Relaxed structures: C2/m NbSb2(001) on I41/a BaMoO4(101)

2 cells of NbSb2(001) on 1 of BaMoO4(101), with [1-10] along [010]; the film is strained by +3.7% and −0.9% in the plane and −0.9% along its normal. The learned potential PET-MAD placed the film on the substrate, for up to three pairs of terminations. DFT then relaxed up to 6 Å on each side of the interface, with the rest of the substrate held and the rest of the film rigid, and the same atoms of each slab alone.

The interface (8 Ba, 8 Mo, 8 Nb, 32 O and 16 Sb atoms), relaxed in r2SCAN+rVV10:
72
Lattice="5.5882 0 0 2.7941 6.9035 0 0 0 48" pbc="T T F"
O 7.328 6.778 7.111
Ba 2.875 1.938 7.235
O 3.39 4.451 7.41
O 6.207 3.23 7.981
Mo 2.847 5.932 8.184
O 1.462 0.104 8.445
O 4.243 1.824 9.432
Mo 5.589 2.98 9.601
O 7.688 5.572 9.761
O 4.93 4.432 10.377
O 1.326 2.365 10.608
Ba 2.799 0.085 10.874
Ba 2.794 4.136 12.146
O 4.29 1.877 12.389
O 3.486 6.719 12.638
O 6.28 5.648 13.112
Mo 5.588 1.249 13.424
O 1.299 2.437 13.655
O 4.29 4.079 14.47
Mo 5.588 5.266 14.701
O 4.896 0.867 15.013
O 4.896 6.7 15.487
O 6.887 4.639 15.736
Ba 2.794 2.38 15.979
Ba 2.794 6.397 17.256
O 4.29 4.138 17.499
O 6.28 2.078 17.748
O 3.486 1.007 18.222
Mo 5.588 3.511 18.534
O 6.887 4.699 18.765
O 4.29 6.34 19.58
Mo 2.794 0.625 19.811
O 4.896 3.129 20.123
O 2.102 2.058 20.597
O 6.887 6.901 20.846
Ba 2.794 4.642 21.089
Ba 5.545 1.789 22.399
O 6.243 4.333 22.66
O 4.17 6.387 22.722
Mo 5.609 5.734 23.552
O 4.115 0.018 23.761
O 3.512 3.093 23.874
O 1.176 1.851 24.782
O 5.13 5.291 25.16
Mo 2.683 2.602 25.361
Ba 2.928 6.621 25.88
O 3.442 1.277 26.394
O 2.202 4.045 26.375
Nb 3.415 0.857 28.422
Nb 2.031 4.273 28.441
Sb 6.27 1.791 28.747
Sb 4.905 5.249 28.681
Sb 3.418 2.828 30.471
Sb 7.595 6.283 30.472
Nb 2.016 0.343 30.946
Nb 6.245 3.74 30.938
Sb 6.074 1.685 32.953
Sb 4.677 5.136 32.953
Sb 3.428 0.883 33.46
Sb 2.031 4.335 33.46
Nb 1.894 2.267 35.429
Nb 6.085 5.718 35.429
Sb 4.696 3.216 36.001
Sb 3.299 6.667 36.001
Sb 3.197 0.759 37.625
Sb 1.8 4.211 37.625
Nb 5.993 1.716 38.161
Nb 4.596 5.168 38.161
Sb 4.382 3.081 40.14
Sb 2.985 6.533 40.14
Sb 1.502 2.147 40.826
Sb 5.693 5.599 40.826

The slab of I41/a BaMoO4(101) alone (8 Ba, 8 Mo and 32 O atoms), relaxed in r2SCAN+rVV10:
48
Lattice="5.5882 0 0 2.7941 6.9035 0 0 0 33.6" pbc="T T F"
O 7.328 6.778 7.289
Ba 2.875 1.938 7.413
O 3.39 4.451 7.588
O 6.207 3.23 8.159
Mo 2.847 5.932 8.362
O 1.462 0.104 8.623
O 4.243 1.824 9.611
Mo 5.589 2.98 9.779
O 7.688 5.572 9.94
O 4.93 4.432 10.555
O 1.326 2.365 10.787
Ba 2.799 0.085 11.053
Ba 2.794 4.136 12.325
O 4.29 1.877 12.567
O 3.486 6.719 12.816
O 6.28 5.648 13.29
Mo 5.588 1.249 13.602
O 1.299 2.437 13.833
O 4.29 4.079 14.649
Mo 5.588 5.266 14.88
O 4.896 0.867 15.191
O 4.896 6.7 15.665
O 6.887 4.639 15.914
Ba 2.794 2.38 16.157
Ba 2.794 6.397 17.435
O 4.29 4.138 17.678
O 6.28 2.078 17.926
O 3.486 1.007 18.4
Mo 5.588 3.511 18.712
O 6.887 4.699 18.943
O 4.29 6.34 19.759
Mo 2.794 0.625 19.99
O 4.896 3.129 20.301
O 2.102 2.058 20.775
O 6.887 6.901 21.024
Ba 2.794 4.642 21.267
Ba 5.587 1.787 22.53
O 4.258 6.414 22.798
O 6.257 4.345 23.037
O 3.503 3.197 23.637
Mo 5.588 5.797 23.801
O 4.13 0.058 23.97
O 1.332 1.764 24.936
Mo 2.745 2.83 25.205
O 4.973 5.539 25.42
O 2.209 4.314 25.98
Ba 8.309 6.832 26.147
O 3.837 1.978 26.29

The strained slab of C2/m NbSb2(001) alone (8 Nb and 16 Sb atoms), relaxed in r2SCAN+rVV10:
24
Lattice="5.5882 0 0 2.7941 6.9035 0 0 0 25.6" pbc="T T F"
Sb 6.091 1.696 6.628
Sb 4.693 5.148 6.628
Nb 3.199 0.741 6.692
Nb 1.801 4.193 6.692
Sb 3.326 2.791 8.581
Sb 7.517 6.243 8.582
Nb 1.941 0.266 9.013
Nb 6.132 3.717 9.013
Sb 5.986 1.645 11.048
Sb 4.589 5.096 11.048
Sb 3.34 0.843 11.555
Sb 1.943 4.295 11.555
Nb 1.805 2.227 13.524
Nb 5.997 5.678 13.524
Sb 4.607 3.176 14.096
Sb 3.21 6.627 14.096
Sb 3.108 0.719 15.72
Sb 1.711 4.171 15.72
Nb 5.905 1.676 16.256
Nb 4.508 5.128 16.256
Sb 4.294 3.041 18.235
Sb 2.896 6.493 18.235
Sb 1.413 2.107 18.921
Sb 5.604 5.559 18.921

The interface (8 Ba, 8 Mo, 8 Nb, 32 O and 16 Sb atoms), relaxed in r2SCAN+rVV10:
72
Lattice="5.5882 0 0 2.7941 6.9035 0 0 0 48" pbc="T T F"
O 7.328 6.778 6.78
Ba 2.875 1.938 6.904
O 3.39 4.451 7.079
O 6.207 3.23 7.65
Mo 2.847 5.932 7.853
O 1.462 0.104 8.114
O 4.243 1.824 9.101
Mo 5.589 2.98 9.27
O 7.688 5.572 9.431
O 4.93 4.432 10.046
O 1.326 2.365 10.277
Ba 2.799 0.085 10.543
Ba 2.794 4.136 11.815
O 4.29 1.877 12.058
O 3.486 6.719 12.307
O 6.28 5.648 12.781
Mo 5.588 1.249 13.093
O 1.299 2.437 13.324
O 4.29 4.079 14.139
Mo 5.588 5.266 14.37
O 4.896 0.867 14.682
O 4.896 6.7 15.156
O 6.887 4.639 15.405
Ba 2.794 2.38 15.648
Ba 2.794 6.397 16.925
O 4.29 4.138 17.168
O 6.28 2.078 17.417
O 3.486 1.007 17.891
Mo 5.588 3.511 18.203
O 6.887 4.699 18.434
O 4.29 6.34 19.249
Mo 2.794 0.625 19.48
O 4.896 3.129 19.792
O 2.102 2.058 20.266
O 6.887 6.901 20.515
Ba 2.794 4.642 20.758
Ba 5.58 1.766 22.018
O 4.312 6.434 22.263
O 6.262 4.364 22.561
O 3.466 3.182 23.014
Mo 5.589 5.818 23.329
O 4.1 0.104 23.566
O 1.301 1.833 24.385
Mo 2.685 2.935 24.582
O 4.853 5.539 24.902
O 2.141 4.47 25.218
Ba 5.507 0.062 25.846
O 3.812 2.168 25.761
Sb 5.506 4.856 27.726
Sb 2.484 2.141 27.834
Nb 4.233 3.33 29.636
Nb 5.732 6.894 29.614
Sb 5.681 0.883 30.1
Sb 7.115 4.321 30.158
Sb 4.34 5.365 31.728
Sb 2.946 1.888 31.809
Nb 5.692 2.83 32.268
Nb 7.108 6.338 32.267
Sb 5.858 0.779 34.255
Sb 7.255 4.231 34.255
Sb 4.313 3.429 34.762
Sb 5.71 6.881 34.762
Nb 4.45 1.353 36.747
Nb 5.847 4.805 36.747
Sb 1.656 2.306 37.194
Sb 3.053 5.758 37.194
Sb 4.478 3.338 38.961
Sb 5.875 6.79 38.961
Nb 0.358 0.807 39.299
Nb 1.755 4.259 39.299
Sb 6.327 2.671 41.3
Sb 7.724 6.123 41.3

The strained slab of C2/m NbSb2(001) alone (8 Nb and 16 Sb atoms), relaxed in r2SCAN+rVV10:
24
Lattice="5.5882 0 0 2.7941 6.9035 0 0 0 26.88" pbc="T T F"
Sb 2.572 2.176 6.707
Sb 5.447 4.996 6.668
Nb 2.91 0.123 8.538
Nb 4.207 3.393 8.56
Sb 5.674 0.977 9.036
Sb 7.11 4.404 9.041
Sb 4.316 5.46 10.642
Sb 2.923 1.996 10.753
Nb 5.687 2.938 11.18
Nb 7.079 6.421 11.186
Sb 5.837 0.878 13.17
Sb 7.234 4.33 13.17
Sb 2.894 0.076 13.677
Sb 4.291 3.528 13.677
Nb 4.429 1.452 15.661
Nb 5.826 4.904 15.661
Sb 1.635 2.405 16.109
Sb 3.032 5.857 16.109
Sb 4.456 3.438 17.876
Sb 5.853 6.89 17.876
Nb 5.925 0.906 18.214
Nb 7.322 4.358 18.214
Sb 6.305 2.771 20.215
Sb 7.703 6.223 20.215

The interface (8 Ba, 8 Mo, 8 Nb, 32 O and 16 Sb atoms), relaxed in r2SCAN+rVV10:
72
Lattice="5.5882 0 0 2.7941 6.9035 0 0 0 48" pbc="T T F"
O 7.328 6.778 7.042
Ba 2.875 1.938 7.166
O 3.39 4.451 7.341
O 6.207 3.23 7.912
Mo 2.847 5.932 8.115
O 1.462 0.104 8.377
O 4.243 1.824 9.364
Mo 5.589 2.98 9.533
O 7.688 5.572 9.693
O 4.93 4.432 10.308
O 1.326 2.365 10.54
Ba 2.799 0.085 10.806
Ba 2.794 4.136 12.078
O 4.29 1.877 12.321
O 3.486 6.719 12.569
O 6.28 5.648 13.043
Mo 5.588 1.249 13.355
O 1.299 2.437 13.586
O 4.29 4.079 14.402
Mo 5.588 5.266 14.633
O 4.896 0.867 14.944
O 4.896 6.7 15.418
O 6.887 4.639 15.667
Ba 2.794 2.38 15.91
Ba 2.794 6.397 17.188
O 4.29 4.138 17.431
O 6.28 2.078 17.679
O 3.486 1.007 18.154
Mo 5.588 3.511 18.465
O 6.887 4.699 18.696
O 4.29 6.34 19.512
Mo 2.794 0.625 19.743
O 4.896 3.129 20.055
O 2.102 2.058 20.529
O 6.887 6.901 20.777
Ba 2.794 4.642 21.02
Ba 5.585 1.81 22.303
O 4.181 6.393 22.594
O 6.267 4.368 22.749
O 3.537 3.231 23.461
Mo 5.567 5.796 23.536
O 4.063 0.105 23.694
O 1.364 1.763 24.685
Mo 2.778 2.804 25.015
O 5.02 5.486 25.166
Ba 8.326 6.788 25.831
O 2.236 4.254 25.851
O 3.868 1.936 26.097
Sb 6.557 2.582 28.693
Sb 5.218 5.997 28.756
Sb 3.902 3.516 29.447
Sb 5.347 0.055 29.52
Nb 5.56 2.178 31.389
Nb 4.182 5.597 31.407
Sb 2.746 1.204 31.918
Sb 6.95 4.649 31.928
Sb 5.635 0.194 33.56
Sb 4.238 3.638 33.574
Nb 1.413 2.684 34.105
Nb 5.604 6.136 34.105
Sb 2.942 1.304 36.075
Sb 7.133 4.755 36.075
Sb 5.588 2.105 36.583
Sb 4.191 5.557 36.583
Nb 1.536 0.725 38.591
Nb 5.728 4.177 38.591
Sb 2.956 3.244 39.027
Sb 7.147 6.695 39.027
Sb 5.765 2.181 40.925
Sb 4.368 5.633 40.925
Nb 2.901 1.228 40.952
Nb 7.092 4.68 40.952

The strained slab of C2/m NbSb2(001) alone (8 Nb and 16 Sb atoms), relaxed in r2SCAN+rVV10:
24
Lattice="5.5882 0 0 2.7941 6.9035 0 0 0 25.6" pbc="T T F"
Sb 6.58 2.565 6.696
Sb 5.181 6.025 6.696
Sb 5.314 0.061 7.446
Sb 3.923 3.515 7.44
Nb 5.571 2.169 9.359
Nb 4.174 5.621 9.359
Sb 2.755 1.209 9.893
Sb 6.947 4.661 9.893
Sb 5.639 0.199 11.53
Sb 4.242 3.651 11.53
Nb 1.416 2.693 12.071
Nb 5.608 6.145 12.071
Sb 2.945 1.312 14.041
Sb 7.136 4.764 14.041
Sb 5.591 2.114 14.549
Sb 4.194 5.566 14.549
Nb 1.54 0.734 16.557
Nb 5.731 4.185 16.557
Sb 2.959 3.252 16.993
Sb 7.151 6.704 16.993
Nb 2.904 1.237 18.918
Sb 5.768 2.189 18.89
Nb 7.095 4.688 18.918
Sb 4.371 5.641 18.89
